Relaxed crystal structures

Cs3VS4 (Pnma), relaxed in r2SCAN+rVV10:
{"group": "Pnma", "cell": {"a": 9.705, "b": 11.414, "c": 9.686}, "sites": [["Cs", "4c", 0.1522, 0.25, 0.091], ["Cs", "8d", 0.0426, 0.5387, 0.2926], ["V", "4c", 0.2229, 0.25, 0.5191], ["S", "4c", 0.0166, 0.25, 0.4361], ["S", "4c", 0.2121, 0.25, 0.7403], ["S", "8d", 0.1716, 0.5943, 0.9537]]}

K3BaVS5 (P63mc), relaxed in r2SCAN+rVV10:
{"group": "P6_3mc", "cell": {"a": 8.985, "c": 8.576}, "sites": [["V", "2b", "1/3", "2/3", 0.25], ["S", "2b", "1/3", "2/3", 0.4945], ["S", "6c", 0.4638, 0.5362, 0.1621], ["Ba", "2b", "1/3", "2/3", 0.8503], ["K", "6c", 0.136, 0.864, 0.4953], ["S", "2a", 0, 0, 0.2488]]}

Li2CuVS4 (P-42m), relaxed in r2SCAN+rVV10:
{"group": "P-42m", "cell": {"a": 5.864, "c": 5.308}, "sites": [["V", "1a", 0, 0, 0], ["Cu", "1c", 0, 0, 0.5], ["Li", "2e", 0.5, 0, 0], ["S", "4n", 0.2149, 0.2149, 0.2331]]}

Na2CuVS4 (P-42m), relaxed in r2SCAN+rVV10:
{"group": "P-42m", "cell": {"a": 6.758, "c": 5.344}, "sites": [["V", "1a", 0, 0, 0], ["Cu", "1c", 0, 0, 0.5], ["Na", "2e", 0.5, 0, 0], ["S", "4n", 0.1859, 0.1859, 0.2349]]}

LiCu2VS4 (P-42m), relaxed in r2SCAN+rVV10:
{"group": "P-42m", "cell": {"a": 5.324, "c": 5.849}, "sites": [["V", "1a", 0, 0, 0], ["Li", "1c", 0, 0, 0.5], ["Cu", "2e", 0.5, 0, 0], ["S", "4n", 0.2362, 0.2362, 0.2183]]}
